Relaxed crystal structures

Sr7Cr2O11 (I4/mmm), relaxed in r2SCAN+U:
{"group": "I4/mmm", "cell": {"a": 3.737, "c": 40.972}, "sites": [["Sr", "2a", 0, 0, 0], ["Sr", "4e", 0, 0, 0.0936], ["Sr", "4e", 0, 0, 0.2189], ["Sr", "4e", 0, 0, 0.3431], ["Cr", "4e", 0, 0, 0.4516], ["O", "2b", 0, 0, 0.5], ["O", "4e", 0, 0, 0.1566], ["O", "4e", 0, 0, 0.281], ["O", "4e", 0, 0, 0.4034], ["O", "8g", 0, 0.5, 0.0482]]}

CrGe2O6 (Pmn21), relaxed in r2SCAN+U:
{"group": "Pmn2_1", "cell": {"a": 2.884, "b": 13.257, "c": 4.414}, "sites": [["Cr", "2a", 0, 0.9167, 0], ["Ge", "2a", 0, 0.2513, -0.0019], ["Ge", "2a", 0, 0.5829, -0.0019], ["O", "2a", 0, 0.0189, 0.2973], ["O", "2a", 0, 0.8135, 0.6909], ["O", "2a", 0, 0.3521, 0.3057], ["O", "2a", 0, 0.1495, 0.6962], ["O", "2a", 0, 0.6836, 0.3049], ["O", "2a", 0, 0.4821, 0.6903]]}

Sr3CrO5 (Pmmn), relaxed in r2SCAN+U:
{"group": "Pmmn", "origin": 2, "cell": {"a": 3.694, "b": 3.806, "c": 17.801}, "sites": [["Sr", "2a", 0.25, 0.25, 0.0709], ["Sr", "2a", 0.25, 0.25, 0.5739], ["Sr", "2a", 0.25, 0.25, 0.7837], ["Cr", "2a", 0.25, 0.25, 0.3216], ["O", "2a", 0.25, 0.25, 0.2096], ["O", "2a", 0.25, 0.25, 0.4336], ["O", "2a", 0.25, 0.25, 0.9282], ["O", "2b", 0.25, 0.75, 0.3214], ["O", "2b", 0.25, 0.75, 0.6786]]}

Ba3CrO5 (P4/mbm), relaxed in r2SCAN+U:
{"group": "P4/mbm", "cell": {"a": 5.596, "c": 9.329}, "sites": [["Cr", "2d", 0, 0.5, 0], ["O", "4g", 0.2569, 0.7569, 0], ["O", "4f", 0, 0.5, 0.2062], ["Ba", "4e", 0, 0, 0.2011], ["Ba", "2c", 0, 0.5, 0.5], ["O", "2b", 0, 0, 0.5]]}

Sr3CrO5 (P63mc), relaxed in r2SCAN+U:
{"group": "P6_3mc", "cell": {"a": 7.701, "c": 5.839}, "sites": [["Sr", "6c", 0.1527, 0.8473, 0.25], ["O", "2a", 0, 0, -0.0044], ["Cr", "2b", "1/3", "2/3", 0.786], ["O", "2b", "1/3", "2/3", 0.0926], ["O", "6c", 0.2076, 0.7924, 0.6867]]}

Sr3CrO5 (I4cm), relaxed in r2SCAN+U:
{"group": "I4cm", "cell": {"a": 6.857, "c": 11.336}, "sites": [["Sr", "4a", 0, 0, 0.23], ["Sr", "8c", 0.1787, 0.6787, -0.0106], ["Cr", "4b", 0.5, 0, 0.2407], ["O", "4a", 0, 0, 0.001], ["O", "8c", 0.1415, 0.6415, 0.3383], ["O", "8c", 0.1414, 0.6414, 0.6434]]}
